Relaxed point defects in PdAuHf4 (Cmmm)

Each is one defect in a periodic cell, named by the atoms that it adds and removes. Nearby atoms may have rearranged, and its site needn't be the most stable one. Unless it was free, the lattice is the bulk crystal's, which may come from another functional.

One Hf vacancy (Au8Hf31Pd8, net moment 1.4 μB), relaxed in r2SCAN:
47
Lattice="5.7738 6.809 4.5368 0 9.0787 -4.5368 -11.5477 -4.5393 4.5368" pbc="T T T"
Au -0.209 6.692 -2.329
Hf -3.929 6.909 -2.308
Hf -1.696 9.17 -2.297
Hf 1.679 6.892 -0.074
Hf 1.596 11.34 -0.14
Hf 3.79 13.602 -0.106
Hf -1.864 2.336 -0.043
Hf -7.703 4.615 0.049
Hf -3.962 4.571 -0.004
Pd -0.071 4.556 -0.043
Hf -1.915 6.836 -0.001
Pd -5.642 6.893 -0.006
Hf -3.887 9.143 -0.043
Pd -5.832 2.314 0.053
Pd -0.219 9.135 0.122
Hf 3.762 11.365 2.14
Au -9.646 4.611 2.248
Hf 1.655 4.598 2.232
Hf 3.805 6.822 2.167
Hf -7.735 6.883 2.238
Au -5.772 9.084 2.229
Hf -9.78 0.002 2.292
Au -5.916 0.024 2.296
Hf -7.668 2.288 2.304
Hf -3.903 2.271 2.252
Hf -1.878 4.544 2.274
Au -5.75 4.575 2.27
Hf -3.964 6.854 2.276
Au -0.115 6.907 2.31
Hf 1.766 9.109 2.258
Hf -1.941 9.171 2.335
Au -0.012 11.462 2.331
Pd 5.534 6.812 4.368
Pd -5.758 2.253 4.498
Hf -7.754 4.601 4.458
Hf -3.972 4.554 4.537
Pd -5.656 6.851 4.499
Hf 1.864 6.872 4.542
Hf -9.936 -2.312 4.639
Hf -7.78 0.004 4.564
Hf -1.862 2.351 4.556
Pd -0.042 4.618 4.57
Hf -1.957 6.86 4.57
Hf -4.047 9.17 4.608
Au -5.92 4.576 6.69
Hf -4.004 2.322 6.809
Hf -1.953 4.565 6.899

One Pd vacancy (Au8Hf32Pd7), relaxed in r2SCAN:
47
Lattice="5.7738 6.809 4.5368 0 9.0787 -4.5368 -11.5477 -4.5393 4.5368" pbc="T T T"
Hf -3.916 6.824 -2.282
Au 0.007 6.799 -2.251
Hf -1.817 9.081 -2.286
Pd -5.774 2.27 0
Hf -1.831 2.254 -0.002
Hf -7.66 4.545 0
Hf -3.91 4.53 0.001
Pd 0.004 4.576 -0.02
Pd -5.713 6.837 0.021
Hf -1.871 6.824 0.001
Hf 1.874 6.808 0.016
Hf -3.916 9.087 -0.015
Pd 0.029 9.08 0.017
Hf 1.866 11.366 0.001
Hf 3.955 13.633 -0.001
Hf -9.69 -0.003 2.267
Au -5.802 -0.011 2.253
Hf -7.633 2.28 2.257
Hf -3.914 2.254 2.259
Au 0.002 2.294 2.279
Hf -9.731 4.54 2.253
Au -5.755 4.534 2.263
Hf -1.852 4.538 2.259
Hf 1.864 4.549 2.279
Hf -7.638 6.8 2.257
Hf -3.922 6.811 2.277
Au -0.018 6.815 2.274
Hf 3.957 6.809 2.283
Au -5.775 9.055 2.257
Hf -1.86 9.094 2.278
Hf 1.859 9.068 2.28
Au 0.028 11.359 2.283
Hf 3.916 11.352 2.27
Hf -9.729 -2.285 4.538
Hf -7.64 -0.018 4.536
Pd -5.803 2.269 4.52
Hf -7.648 4.54 4.52
Hf -3.903 4.524 4.536
Pd -0.061 4.511 4.516
Hf -1.864 6.819 4.536
Hf 1.886 6.803 4.537
Hf -3.943 9.094 4.539
Hf -1.858 2.262 4.552
Pd -5.777 6.772 4.557
Hf -3.957 2.267 6.822
Au -5.781 4.55 6.787
Hf -1.858 4.524 6.819

One Au vacancy (Au7Hf32Pd8), relaxed in r2SCAN:
47
Lattice="5.7738 6.809 4.5368 0 9.0787 -4.5368 -11.5477 -4.5393 4.5368" pbc="T T T"
Hf -3.92 6.782 -2.274
Au -0.041 6.834 -2.256
Hf -1.875 9.101 -2.263
Pd -0.079 0.02 0.024
Hf -1.897 2.303 0.024
Hf -7.533 4.536 0.018
Hf -4.013 4.536 0.022
Pd 0.092 4.555 0.014
Pd -5.795 6.818 -0.024
Hf -1.886 6.777 0.021
Hf 1.886 6.841 -0.021
Hf -3.918 9.073 0.003
Pd -0.092 9.063 -0.014
Hf 1.897 11.315 -0.024
Hf 3.916 13.618 0.001
Au -5.778 -0.063 2.249
Hf 1.856 9.087 2.236
Au -0.026 11.332 2.173
Hf -9.685 0.032 2.279
Hf -7.534 2.295 2.263
Hf -4.012 2.302 2.27
Au 0 2.27 2.268
Hf -9.618 4.535 2.267
Hf -1.93 4.544 2.27
Hf 1.875 4.517 2.263
Hf -7.535 6.777 2.267
Hf -4.013 6.784 2.274
Au 0.041 6.784 2.256
Hf 3.92 6.836 2.274
Hf -1.863 9.046 2.258
Au -5.77 9.142 2.287
Hf 3.918 11.34 2.3
Hf -7.629 0.006 4.534
Hf -1.904 2.294 4.511
Hf -7.534 4.542 4.514
Hf -4.015 4.543 4.519
Pd 0.079 4.519 4.513
Hf -1.891 6.783 4.514
Hf 1.858 6.809 4.536
Pd -0.007 9.037 4.508
Hf -9.644 -2.294 4.562
Pd -5.753 2.261 4.561
Pd -5.767 6.851 4.566
Hf -3.883 9.105 4.559
Hf -3.899 2.272 6.843
Hf -1.875 4.537 6.767
Au -5.747 4.556 6.901
